Relaxed point defects in Nb3C8Sc6 (P-31m)

Each is one defect in a periodic cell, named by the atoms that it adds and removes. Nearby atoms may have rearranged, and its site needn't be the most stable one. Unless it was free, the lattice is the bulk crystal's, which may come from another functional.

One interstitial He atom (C24HeNb9Sc18, net moment 1.9 μB), relaxed in r2SCAN with the lattice free:
52
Lattice="8.3946 4.8466 0 -8.3946 4.8466 0 5.5964 0 8.0761" pbc="T T T"
C -0.928 1.607 1.227
C -3.728 3.236 1.215
C 1.875 3.248 1.215
C -6.539 4.847 1.227
C -0.938 4.847 1.215
C 4.644 4.847 1.215
C 1.875 6.445 1.215
C -3.728 6.458 1.215
C -0.928 8.086 1.227
Sc 1.011 1.752 2.561
Sc -1.812 3.139 2.606
Sc 3.783 3.141 2.596
Sc -4.77 4.847 2.606
Sc 0.829 4.847 2.596
Sc 6.372 4.847 2.561
Sc -1.812 6.554 2.606
Sc 3.783 6.552 2.596
Sc 1.011 7.942 2.561
C 2.79 1.61 4.002
C 0 3.221 4.002
C 5.605 3.236 4.002
He 8.395 4.847 4.005
C 0 6.472 4.002
C 5.605 6.457 4.002
C 2.79 8.083 4.002
Sc 4.612 1.705 5.408
Sc 1.812 3.139 5.398
Sc 7.383 3.095 5.443
Sc -0.829 4.847 5.408
Sc 4.77 4.847 5.398
Sc 10.417 4.847 5.443
Sc 1.812 6.554 5.398
Sc 7.383 6.598 5.443
Sc 4.612 7.988 5.408
C 6.519 1.598 6.789
C 3.728 3.236 6.789
C 9.322 3.24 6.776
C 0.938 4.847 6.789
C 6.539 4.847 6.776
C 12.145 4.847 6.789
C 3.728 6.458 6.789
C 9.322 6.454 6.776
C 6.519 8.095 6.789
Nb 2.798 1.627 8.04
Nb 0.01 3.237 8.04
Nb 5.586 3.237 8.04
Nb 2.798 4.847 8.04
Nb 8.395 4.847 8.023
Nb 0.01 6.456 8.04
Nb 5.586 6.456 8.04
Nb 2.798 8.066 8.04
Nb -2.798 4.847 8.057
